Relaxed structures: amorphous SiO2/HfO2 with an oxide layer of 75% Ti and 25% Ra

Each slab has the added oxide between SiO2 below and HfO2 above. Learned potentials melted, quenched and relaxed it. DFT then relaxed only its middle, for up to 12 steps.

A slab (Hf24O110Ra2Si24Ti6), relaxed in r2SCAN:
166
Lattice="10.5 0 0 0 10.5 0 0 0 29" pbc="T T F"
O 6.418 1.572 5.229
O 4.098 6.416 5.23
O 6.151 4.342 5.255
O 1.29 6.825 5.274
O 8.534 3.008 5.402
O 9.166 7.465 5.375
O 7.341 9.453 5.536
O 0.769 2.7 5.801
Si 6.956 3.012 5.798
O 6.619 6.899 5.806
O 4.811 10.078 5.794
O 10.021 4.987 5.864
Si 5.498 5.743 5.862
Si 6.309 0.128 5.988
Si 10.364 6.546 6.005
Si 2.75 7.057 5.969
Si 7.791 7.989 6.089
Si 9.867 3.431 6.21
O 2.774 8.665 6.2
O 2.642 0.963 6.259
Si 3.431 10.082 6.623
Si 2.055 2.389 6.757
O 3.116 3.634 6.778
O 6.863 2.955 7.432
O 5.06 5.32 7.369
O 2.64 6.227 7.363
O 6.517 0.387 7.574
O 10.346 6.828 7.616
Si 3.524 4.917 7.722
O 8.091 8.083 7.697
O 9.66 3.035 7.784
O 3.594 10.123 8.229
O 1.585 2.335 8.316
Si 6.589 1.735 8.459
Si 9.029 7.041 8.536
O 8.13 5.674 8.71
O 5.103 2.025 9.048
Si 0.291 3.057 8.986
O 3.62 4.316 9.245
O 7.666 1.622 9.622
O 0.759 4.49 9.625
Si 3.39 9.694 9.78
Si 4.773 3.362 9.912
O 6.17 4.162 9.892
O 9.429 7.765 9.906
Si 7.149 5.415 9.993
O 4.753 8.877 10.148
O 10.179 2.254 10.231
O 2.053 8.845 10.156
O 6.211 6.711 10.269
O 9.394 10.332 10.427
Si 8.901 1.35 10.598
O 3.29 0.519 10.7
O 2.487 6.293 10.873
Si 1.299 5.156 11.023
Si 5.899 8.122 10.959
Si 8.928 8.893 10.954
O 7.31 8.925 11.066
O 8.179 5.151 11.208
O 4.375 2.803 11.381
Ti 1.428 7.689 11.473
O 0.257 6.225 11.672
Si 3.996 1.305 11.914
O 8.431 1.686 12.102
O 1.681 4.031 12.124
O 9.75 8.568 12.315
O 5.232 0.394 12.46
O 5.413 7.991 12.539
O 6.13 4.885 12.811
Si 7.733 5.084 12.763
O 2.887 1.533 13.114
O 2.049 8.216 13.148
Si 8.975 2.383 13.455
Ti 1.713 2.879 13.501
O 8.663 3.964 13.471
O 7.895 6.529 13.503
O 0.083 2.1 13.557
Ti 5.742 9.576 13.667
Hf 5.389 6.308 13.99
O 7.539 9.55 13.968
O 3.417 6.163 14.065
Hf 8.93 8.136 14.159
Si 2.311 7.271 14.458
O 8.269 1.713 14.736
O 4.709 10.33 14.983
O 9.867 9.627 15.149
O 0.933 6.802 15.182
O 5.714 8.035 15.196
O 1.971 3.146 15.289
O 6.049 5.365 15.556
Ra 1.858 0.118 15.678
Ti 8.619 0.306 15.81
O 2.865 8.102 15.81
O 8.309 7.51 16.09
Ti 5.402 9.578 16.525
O 7.027 10.309 16.663
O 9.852 0.969 16.968
Hf 6.5 6.508 17.014
Ti 1.875 6.998 17.061
Hf 2.089 3.583 17.225
O 2.905 5.48 17.209
O 0.33 6.082 17.61
O 3.809 2.725 17.677
O 0.582 8.659 17.75
O 0.076 3.53 17.788
Hf 9.305 7.491 17.764
O 5.398 8.088 17.779
O 4.235 10.405 17.799
O 5.501 5.255 18.212
O 8.138 5.946 18.233
O 1.733 1.666 18.527
Hf 10.197 1.709 18.774
O 2.626 7.548 18.848
O 8.152 8.772 18.796
O 8.154 1.251 19.039
Hf 3.637 1.437 19.162
O 2.042 4.464 19.344
Hf 0.202 4.997 19.339
Ra 7.249 3.745 19.448
Hf 3.964 5.179 19.396
Hf 4.295 8.722 19.366
Hf 1.108 8.805 19.66
O 2.696 10.04 19.768
O 10.477 7 20.04
Hf 7.772 10.151 20.003
O 10.212 10.338 20.044
O 4.64 3.329 20.08
O 9.956 3.304 20.146
O 5.587 10.273 20.077
O 4.803 6.894 20.163
O 3.536 1.623 21.735
O 8.786 1.623 21.738
O 3.536 5.125 21.735
O 8.786 5.124 21.737
O 3.537 8.623 21.735
O 8.787 8.621 21.737
O 0.814 1.62 21.937
O 6.065 1.622 21.933
O 0.814 5.12 21.936
O 6.065 5.121 21.932
O 0.815 8.62 21.934
O 6.065 8.623 21.931
Hf 4.953 3.373 22.218
Hf 10.202 3.369 22.223
Hf 4.952 6.872 22.217
Hf 10.202 6.87 22.223
Hf 4.954 10.373 22.219
Hf 10.204 10.368 22.222
Hf 2.29 1.62 23.322
Hf 7.539 1.621 23.323
Hf 2.29 5.119 23.322
Hf 7.539 5.121 23.323
Hf 2.291 8.618 23.321
Hf 7.538 8.621 23.322
O 3.585 3.372 23.69
O 6.394 3.373 23.746
O 8.835 3.373 23.696
O 1.146 6.87 23.747
O 3.586 6.872 23.693
O 6.394 6.872 23.744
O 8.835 6.872 23.697
O 1.145 10.369 23.747
O 3.587 10.371 23.692
O 6.394 10.373 23.744
O 8.836 10.37 23.695
O 1.144 3.37 23.75

A slab (Hf24O110Ra2Si24Ti6), relaxed in r2SCAN:
166
Lattice="10.5 0 0 0 10.5 0 0 0 29" pbc="T T F"
O 2.559 4.74 5.134
O 4.433 6.752 5.148
O 5.259 4.156 5.204
O 10.474 4.151 5.471
Si 4.066 5.213 5.582
O 2.59 8.597 5.58
O 5.133 9.379 5.644
O 5.955 1.586 5.688
O 7.864 3.404 5.881
O 10.284 9.016 5.859
Si 4.122 8.143 5.987
Si 6.244 3.152 6.068
Si 1.242 4.993 6.085
O 0.971 6.608 6.117
O 7.634 10.082 6.145
Si 6.064 0.06 6.302
Si 1.165 8.214 6.288
Si 9.262 3.897 6.546
Si 8.955 9.348 6.784
O 3.843 5.244 7.181
O 9.126 5.378 7.188
O 8.441 7.936 7.358
O 5.896 3.523 7.614
O 1.379 4.453 7.637
O 4.256 7.725 7.585
O 5.434 0.229 7.802
O 9.848 2.943 7.76
O 1.408 8.662 7.821
O 6.817 6.023 7.962
Si 8.358 6.497 8.038
O 9.446 10.3 7.998
Si 3.867 6.323 8.375
Si 0.545 3.571 8.735
Si 6.134 4.733 8.675
O 1.606 2.325 9.128
O 7.284 1.206 9.228
Si 5.651 0.824 9.279
O 4.774 5.369 9.34
Si 2.084 8.662 9.251
Si 8.563 0.155 9.356
O 2.796 7.136 9.374
O 2.72 10.194 9.419
O 4.325 1.771 9.506
O 8.949 6.451 9.555
Si 2.747 1.314 9.794
O 6.934 4.141 9.949
O 7.869 9.255 9.89
O 0.084 4.408 10.008
O 5.691 7.593 10.255
O 0.859 8.638 10.278
O 9.581 0.626 10.538
O 5.564 10.251 10.505
Si 9.722 5.594 10.713
Si 6.509 8.955 10.712
O 2.504 1.497 11.392
Si 7.141 4.398 11.537
O 0.147 6.535 11.629
O 8.666 4.889 11.715
Si 0.484 8.112 11.745
Si 5.62 7.095 11.841
Si 9.48 0.068 12.085
O 6.163 5.585 12.109
O 9.664 8.966 12.15
O 6.62 8.364 12.253
O 6.898 3.045 12.381
O 4.181 7.257 12.535
O 8.035 0.582 12.608
O 1.768 8.452 12.66
Ti 1.623 1.743 12.94
O 0.179 0.619 13.038
O 0.712 3.248 13.24
Si 7.316 1.811 13.397
Si 3.203 8.228 13.413
O 3.857 9.665 13.735
O 5.985 1.327 14.138
O 2.684 1.495 14.418
O 8.376 2.424 14.466
Ti 10.07 3.163 14.715
Ti 4.411 0.597 14.849
O 2.745 7.49 14.755
O 9.745 7.812 14.796
O 9.707 4.805 15.14
O 2.652 4.528 15.292
Ra 6.25 4.537 15.774
Ra 0.917 9.522 15.805
O 0.625 2.2 15.888
Ti 9.617 6.55 15.914
Ti 2.49 2.89 15.995
Ti 2.731 6.189 16.075
O 4.242 2.359 16.208
O 4.492 10.382 16.39
O 4.439 6.435 16.496
O 7.877 6.533 16.467
O 0.97 6.737 16.53
O 2.182 3.121 17.773
O 6.357 2.757 17.965
O 9.709 8.091 18.042
O 9.692 0.338 18.11
O 2.537 0.537 18.135
Hf 4.65 1.361 18.071
O 2.659 8.149 18.111
O 6.369 0.275 18.206
O 9.569 2.857 18.174
O 2.651 5.634 18.169
O 9.703 5.613 18.245
O 6.152 8.002 18.241
O 6.161 5.477 18.288
Hf 0.794 1.688 18.514
Hf 4.459 6.889 18.538
Hf 7.878 6.851 18.487
Hf 7.969 1.616 18.603
Hf 0.904 6.903 18.601
O 4.303 3.016 19.429
Hf 2.644 4.209 19.641
Hf 2.681 9.552 19.637
Hf 6.1 4.09 19.684
Hf 9.623 4.237 19.707
Hf 6.173 9.41 19.709
Hf 9.672 9.457 19.664
O 7.967 8.341 19.935
O 4.447 0.348 19.979
O 7.864 3.037 20.029
O 0.924 3.068 19.964
O 4.375 8.347 19.986
O 0.922 8.391 19.972
O 0.876 0.39 20.126
O 4.375 5.519 20.146
O 7.924 5.564 20.144
O 7.989 0.347 20.177
O 0.938 5.576 20.163
O 2.665 4.436 21.808
O 6.166 4.436 21.808
O 9.667 4.436 21.807
O 2.666 9.685 21.81
O 6.165 9.685 21.81
O 9.668 9.685 21.81
O 2.666 1.71 22.002
O 6.166 1.711 22.004
O 9.664 1.711 22.002
O 2.665 6.962 22
O 6.166 6.962 22.003
O 9.665 6.961 22.002
Hf 0.914 0.596 22.292
Hf 4.415 0.596 22.293
Hf 7.915 0.596 22.293
Hf 0.915 5.846 22.29
Hf 4.415 5.847 22.29
Hf 7.915 5.847 22.291
Hf 2.666 3.182 23.391
Hf 6.166 3.183 23.392
Hf 9.665 3.183 23.391
Hf 2.666 8.432 23.392
Hf 6.167 8.432 23.393
Hf 9.667 8.432 23.393
O 0.915 2.035 23.814
O 4.416 2.035 23.817
O 7.915 2.034 23.82
O 0.914 4.476 23.765
O 4.415 4.476 23.765
O 7.917 4.476 23.764
O 0.916 7.284 23.816
O 4.415 7.284 23.817
O 7.916 7.284 23.819
O 0.916 9.726 23.767
O 4.415 9.726 23.768
O 7.915 9.725 23.767

A slab (Hf24O110Ra2Si24Ti6), relaxed in r2SCAN:
166
Lattice="10.5 0 0 0 10.5 0 0 0 29" pbc="T T F"
O 8.712 0.802 5.119
O 0.924 1.578 5.234
O 3.571 0.845 5.286
O 3.072 6.178 5.275
O 9.361 3.34 5.361
O 2.744 3.464 5.375
O 6.132 10.405 5.517
O 8.337 8.736 5.561
Si 9.87 1.815 5.699
O 0.664 5.128 5.682
O 4.128 8.732 5.745
Si 2.43 1.911 5.803
O 8.807 6.131 5.771
Si 2.249 4.91 5.923
Si 7.721 10.218 5.863
Si 4.583 10.281 6.044
Si 9.651 4.77 6.105
Si 3.612 7.319 6.331
Si 8.448 7.494 6.601
O 4.711 6.505 7.209
O 9.931 1.533 7.302
O 7.008 7.413 7.295
O 2.352 7.602 7.341
O 2.51 1.845 7.43
O 2.392 4.998 7.548
O 7.852 10.403 7.475
O 4.439 0.126 7.647
O 9.295 4.494 7.677
O 9.434 7.773 7.879
O 7.606 2.42 7.971
O 6.715 4.896 8.059
Si 6.062 6.389 8.07
Si 8.604 1.15 8.156
Si 3.667 1.329 8.449
Si 7.96 3.932 8.43
Si 2.115 6.365 8.38
O 4.771 2.489 8.825
O 0.702 6.389 9.068
Si 9.938 7.322 9.343
O 9.049 0.712 9.623
O 3.159 6.459 9.628
O 5.729 6.973 9.572
O 2.863 0.929 9.805
O 8.351 3.893 10.001
O 10.292 8.736 10.004
Si 4.417 3.304 10.2
O 2.831 3.728 10.252
O 5.153 4.713 10.322
Si 4.545 6.219 10.414
O 9.102 6.354 10.359
Si 9.779 10.138 10.597
O 0.303 4.265 11.032
Si 9.268 4.832 10.962
O 0.601 0.358 11.13
Si 2.116 0.861 11.257
O 4.924 2.369 11.407
Si 1.795 3.831 11.498
O 8.625 9.742 11.64
O 4.269 6.532 11.984
O 1.915 2.294 12.072
O 3.03 10.319 12.091
O 5.974 10.364 12.195
O 8.669 4.731 12.447
O 2.323 4.886 12.629
Si 7.526 10.2 12.697
Ti 5.992 1.948 12.821
Si 3.093 6.278 13.107
O 2.134 7.593 13.125
O 7.765 1.246 13.181
Ti 4.327 10.044 13.316
O 6.378 3.642 13.404
Si 7.653 4.641 13.701
O 5.072 8.441 13.831
O 0.344 9.479 13.931
O 4.776 1.238 13.963
O 7.125 6.134 14.023
O 7.683 9.194 13.965
Si 1.626 8.665 14.267
Ti 6.593 7.803 14.544
O 3.53 6.021 14.659
O 2.918 9.687 14.692
O 8.405 3.931 14.967
Ra 9.445 0.392 15.438
Ra 3.42 3.129 15.52
O 1.459 7.771 15.678
Ti 2.75 6.669 16.319
O 6.637 7.999 16.297
Ti 7.345 3.375 16.396
O 1.603 0.771 16.526
O 4.358 0.871 16.633
O 5.878 4.334 16.565
O 1.831 4.991 16.569
Ti 3.17 10.071 16.646
O 7.065 1.59 16.715
O 3.901 8.141 16.7
O 7.959 3.908 18.017
Hf 5.662 8.021 18.028
O 2.299 2.841 18.18
O 10.272 2.846 18.237
O 4.617 6.179 18.227
O 2.103 6.749 18.242
Hf 5.893 0.925 18.302
Hf 0.985 4.607 18.336
O 2.067 9.65 18.291
O 4.587 9.795 18.336
O 10.016 9.939 18.277
Hf 1.008 1.185 18.434
O 10.124 6.349 18.378
O 5.13 2.849 18.582
Hf 6.067 4.754 18.698
O 7.041 9.54 18.707
O 7.077 6.661 18.806
Hf 0.685 8.139 18.782
O 7.546 1.375 19.519
Hf 3.516 2.843 19.814
Hf 8.793 2.967 19.761
Hf 8.713 6.182 19.843
Hf 8.653 10.105 19.769
O 2.256 4.657 19.889
Hf 3.358 6.402 19.866
Hf 3.351 9.804 19.935
O 2.265 1.092 20.002
O 4.678 8.061 20.229
O 9.632 8.154 20.22
O 4.761 1.002 20.27
O 9.996 1.167 20.272
O 7.471 4.538 20.257
O 10.061 4.6 20.256
O 4.722 4.683 20.32
O 1.996 8.123 20.318
O 8.824 6.375 21.95
O 3.566 2.858 21.952
O 8.821 2.876 21.951
O 3.572 6.347 21.957
O 3.565 9.87 21.961
O 8.818 9.864 21.959
O 6.095 2.867 22.139
O 0.851 6.37 22.15
O 6.097 6.363 22.141
O 0.843 2.869 22.153
O 0.844 9.866 22.166
O 6.09 9.868 22.155
Hf 4.974 1.118 22.441
Hf 10.231 1.119 22.444
Hf 4.975 4.613 22.435
Hf 10.231 4.621 22.437
Hf 4.982 8.113 22.439
Hf 10.231 8.116 22.448
Hf 2.315 2.865 23.54
Hf 7.559 2.871 23.532
Hf 2.314 6.361 23.542
Hf 7.565 6.366 23.532
Hf 2.316 9.865 23.549
Hf 7.562 9.868 23.54
O 3.605 1.118 23.918
O 8.851 1.125 23.906
O 3.604 4.604 23.912
O 8.851 4.625 23.902
O 3.606 8.108 23.906
O 8.854 8.117 23.915
O 1.164 1.119 23.974
O 6.412 1.124 23.965
O 1.161 4.619 23.969
O 6.41 4.618 23.961
O 1.166 8.111 23.979
O 6.415 8.114 23.963

A slab (Hf24O110Ra2Si24Ti6), relaxed in r2SCAN:
166
Lattice="10.5 0 0 0 10.5 0 0 0 29" pbc="T T F"
O 4.519 5.859 5.103
O 6.736 7.377 5.242
O 4.384 8.617 5.205
O 4.951 3.143 5.438
O 5.227 0.574 5.64
O 8.844 5.83 5.58
Si 5.155 7.275 5.626
O 8.979 3.137 5.779
O 2.621 10.382 5.892
O 0.638 4.596 6.037
Si 4.517 4.554 6.094
Si 4.161 9.939 6.111
Si 8.043 7.101 6.177
O 9.036 8.365 6.239
O 8.569 0.456 6.285
O 1.422 2.11 6.347
Si 9.541 4.578 6.296
Si 5.426 1.963 6.455
Si 8.461 1.982 6.801
O 3.075 4.313 6.787
Si 1.598 0.597 6.928
Si 1.624 3.633 6.901
O 6.899 2.22 7.02
Si 9.264 9.726 7.075
O 0.322 10.137 7.12
O 5.689 4.797 7.201
O 5.017 7.252 7.252
O 7.51 6.721 7.674
O 4.508 1.939 7.808
O 4.37 9.854 7.751
O 9.303 4.631 7.929
Si 6.006 6.187 7.973
O 9.339 2.092 8.182
O 2.257 0.732 8.406
O 1.1 3.578 8.454
O 8.564 9.489 8.543
Si 3.866 0.668 8.592
Si 10.008 3.449 8.814
O 5.657 6.185 9.544
Si 8.338 8.978 10.041
O 4.474 0.546 10.062
O 6.881 8.339 10.295
O 9.892 3.511 10.415
O 9.54 7.961 10.364
Si 5.662 7.35 10.693
O 4.282 8.155 10.911
O 8.358 10.274 11.058
O 6.104 2.36 11.329
O 0.252 5.808 11.277
Si 5 1.182 11.421
O 1.866 3.696 11.409
Si 0.322 4.223 11.559
Si 10.4 7.347 11.592
O 1.273 8.163 11.775
O 3.68 1.815 12.115
O 4.372 4.392 12.052
O 5.975 6.616 12.112
O 5.907 0.066 12.28
Si 3.153 3.354 12.322
Ti 3.031 8.183 12.311
Si 7.576 0.143 12.404
O 6.98 4.365 12.72
Si 6.739 2.781 12.796
Si 5.566 5.23 12.812
O 9.422 7.454 12.894
O 7.947 1.658 12.955
O 10.274 3.898 13.045
O 3.37 6.707 13.197
O 3.146 9.4 13.649
O 7.993 9.662 13.63
O 2.666 3.431 13.869
O 5.766 2.539 14.077
Si 9.089 8.475 14.102
O 5.136 5.293 14.392
O 10.426 9.224 14.569
O 1.737 0.95 14.744
Ti 0.255 4.57 14.716
O 1.382 5.897 14.667
Ti 3.183 6.127 15.01
Si 2.333 2.387 15.126
Ra 5.24 10.481 15.178
O 8.283 7.74 15.285
Hf 1.853 9.472 15.316
Ti 5.103 3.72 15.568
O 9.401 5.12 15.693
Ra 9.443 1.29 15.765
O 3.782 2.261 15.847
O 1.005 3.175 15.75
O 2.987 7.668 15.755
O 6.614 3.763 16.449
O 3.668 4.768 16.36
Ti 8.917 6.701 16.706
O 3.219 10.019 16.673
O 0.618 10.167 16.945
O 10.309 7.572 17.235
O 7.909 7.524 18.096
O 5.466 0.043 18.162
O 8.892 2.598 18.229
O 8.768 5.19 18.188
O 1.603 5.349 18.245
O 8.702 10.188 18.226
O 1.719 2.812 18.349
O 5.122 2.798 18.343
O 5.245 8.026 18.305
Ti 0.059 9.262 18.345
O 5.261 5.262 18.355
Hf 3.666 9.282 18.449
Hf 6.894 4.044 18.539
Hf 3.433 4.207 18.488
O 1.793 8.435 18.561
Hf 0.012 4.075 18.688
Hf 6.948 9.267 18.747
O 0.207 0.283 19.639
O 3.398 0.346 19.697
Hf 8.814 1.289 19.762
Hf 5.258 1.447 19.765
Hf 5.203 6.646 19.827
Hf 8.665 6.6 19.837
Hf 1.652 6.771 19.767
Hf 1.789 1.561 19.886
O 3.392 5.585 19.97
O 7.035 0.277 20.124
O 6.997 5.474 20.082
O 10.434 5.491 20.117
O 10.285 8.046 20.116
O 7.003 2.768 20.169
O 10.464 2.781 20.303
O 3.476 2.853 20.293
O 6.97 8.043 20.341
O 3.552 8.057 20.276
O 1.724 1.657 21.943
O 5.216 1.655 21.945
O 8.711 1.655 21.945
O 1.721 6.913 21.919
O 5.214 6.909 21.923
O 8.712 6.91 21.919
O 1.721 4.184 22.128
O 5.216 4.181 22.139
O 8.717 4.181 22.134
O 1.723 9.44 22.117
O 5.226 9.438 22.12
O 8.721 9.439 22.118
Hf 3.468 3.066 22.431
Hf 6.966 3.067 22.432
Hf 10.469 3.069 22.426
Hf 3.472 8.321 22.398
Hf 6.971 8.32 22.401
Hf 10.472 8.324 22.397
Hf 1.724 0.399 23.521
Hf 5.223 0.399 23.524
Hf 8.721 0.399 23.523
Hf 1.72 5.662 23.508
Hf 5.216 5.662 23.515
Hf 8.718 5.661 23.51
O 3.47 1.694 23.905
O 6.966 1.696 23.906
O 10.47 1.695 23.896
O 6.968 4.514 23.949
O 10.47 4.514 23.944
O 3.466 6.953 23.876
O 6.966 6.954 23.877
O 10.468 6.953 23.869
O 3.474 9.75 23.935
O 6.975 9.751 23.94
O 10.473 9.751 23.935
O 3.465 4.511 23.951

A slab (Hf24O110Ra2Si24Ti6), relaxed in r2SCAN:
166
Lattice="10.5 0 0 0 10.5 0 0 0 29" pbc="T T F"
O 7.79 6.24 5.174
O 4.939 6.402 5.226
O 10.41 6.859 5.164
O 6.233 4.165 5.399
O 9.533 4.225 5.505
O 2.525 7.428 5.549
O 0.733 9.463 5.535
O 2.498 0.951 5.714
Si 6.339 5.727 5.729
O 10.414 1.648 5.821
O 7.831 2.153 5.796
Si 9.263 5.832 5.757
Si 0.988 7.881 5.885
O 5.089 1.95 5.958
Si 1.001 0.464 6.162
Si 9.294 2.764 6.23
Si 6.422 2.822 6.267
Si 3.802 6.824 6.341
Si 3.625 1.691 6.626
O 2.949 3.075 7.112
O 6.349 5.993 7.336
O 4.55 7.909 7.306
O 3.467 5.588 7.374
O 9.305 6.053 7.381
O 0.857 7.606 7.487
O 1.061 4.887 7.724
O 0.977 0.293 7.768
O 7.126 8.416 7.811
O 3.947 0.714 7.859
O 9.174 3.035 7.854
O 6.599 3.22 7.854
Si 2.572 4.368 7.987
Si 5.906 7.375 8.041
Si 0.24 6.236 8.117
O 9.079 9.995 8.499
O 6.504 0.295 8.604
Si 7.905 3.385 8.831
Si 7.565 9.588 8.83
Si 0.064 10.352 9.018
Si 4.95 0.451 9.098
O 7.754 4.862 9.547
O 2.737 4.143 9.598
O 5.486 7.211 9.582
O 0.366 6.488 9.705
O 2.814 7.534 9.813
O 4.455 9.603 9.85
O 0.667 9.113 9.862
O 10.495 1.072 10.041
O 4.952 1.68 10.111
O 7.959 2.352 10.061
Si 1.288 7.686 10.309
Si 4.27 8.066 10.263
O 7.586 9.169 10.413
Si 7.683 5.418 11.083
Si 2.574 3.806 11.21
O 8.52 6.811 11.16
O 1.373 2.713 11.419
Si 0.299 1.536 11.549
Si 4.94 1.952 11.719
Si 8.002 2.63 11.661
Si 8.091 8.29 11.664
O 4.01 3.31 11.787
O 6.24 5.773 11.772
O 4.447 7.779 11.843
O 1.248 7.721 11.931
O 8.288 4.201 11.954
O 9.336 1.874 12.229
O 6.531 2.249 12.229
O 2.059 5.013 12.159
O 0.942 0.33 12.428
O 4.411 0.783 12.607
Si 5.668 7.044 12.61
O 9.252 8.978 12.562
O 6.898 8.129 12.758
Ti 0.555 9.13 12.843
Hf 1.226 5.127 13.963
O 9.712 5.48 13.976
O 5.249 6.754 14.119
O 0.807 8.784 14.581
O 1.518 3.446 14.843
O 2.461 6.28 14.929
Ra 5.016 0.685 15.006
O 8.902 2.832 15.236
Ti 3.949 7.124 15.362
O 2.392 0.817 15.51
Ti 9.096 4.671 15.5
Ra 8.712 8.06 15.539
O 3.458 8.885 15.537
Ti 1.831 9.713 15.921
Ti 9.029 1.282 16.104
O 7.624 5.547 16.136
O 10.413 0.121 16.193
O 7.525 0.282 16.16
Ti 2.301 2.61 16.319
O 3.967 2.849 16.321
O 0.068 5.34 16.309
O 4.622 6.535 16.898
O 1.621 9.319 17.791
O 9.03 1.499 17.947
O 1.58 1.622 17.875
O 2.026 4.08 17.935
O 5.658 9.533 17.946
O 8.931 4.131 18.027
O 1.929 6.639 18.081
O 9.034 6.689 18.087
O 5.486 4.402 18.205
Hf 7.304 5.402 18.186
O 8.949 9.396 18.15
Hf 7.262 0.067 18.299
Hf 3.616 5.446 18.269
Hf 0.24 5.523 18.345
Hf 0.2 0.236 18.428
O 6.955 1.783 19.324
O 6.927 7.053 19.333
O 3.773 1.844 19.515
O 3.883 6.991 19.545
Hf 1.995 8.14 19.532
Hf 1.986 2.753 19.569
Hf 8.951 2.893 19.602
Hf 8.939 8.017 19.623
Hf 5.324 8.413 19.594
Hf 5.33 2.986 19.656
O 0.138 1.675 19.919
O 0.225 6.994 19.865
O 0.177 4.221 19.983
O 0.249 9.481 20.047
O 3.607 4.321 20.062
O 7.319 4.271 20.06
O 3.603 9.428 20.09
O 7.213 9.526 20.086
O 1.936 3.097 21.712
O 5.434 3.096 21.712
O 8.935 3.096 21.714
O 1.933 8.346 21.714
O 5.435 8.347 21.716
O 8.935 8.347 21.716
O 1.936 0.372 21.908
O 5.438 0.371 21.908
O 8.935 0.37 21.913
O 1.938 5.622 21.906
O 5.435 5.621 21.909
O 8.936 5.62 21.912
Hf 0.187 4.508 22.197
Hf 3.686 4.507 22.197
Hf 7.184 4.508 22.197
Hf 0.186 9.757 22.2
Hf 3.686 9.758 22.197
Hf 7.185 9.757 22.202
Hf 1.937 1.844 23.296
Hf 5.436 1.842 23.296
Hf 8.936 1.843 23.297
Hf 1.937 7.092 23.296
Hf 5.435 7.092 23.298
Hf 8.937 7.092 23.298
O 0.186 0.695 23.723
O 3.687 0.695 23.722
O 7.185 0.695 23.727
O 0.186 3.134 23.667
O 3.685 3.135 23.669
O 7.182 3.134 23.668
O 0.189 5.942 23.721
O 3.686 5.945 23.725
O 7.184 5.946 23.722
O 0.186 8.382 23.67
O 3.682 8.386 23.668
O 7.185 8.385 23.673
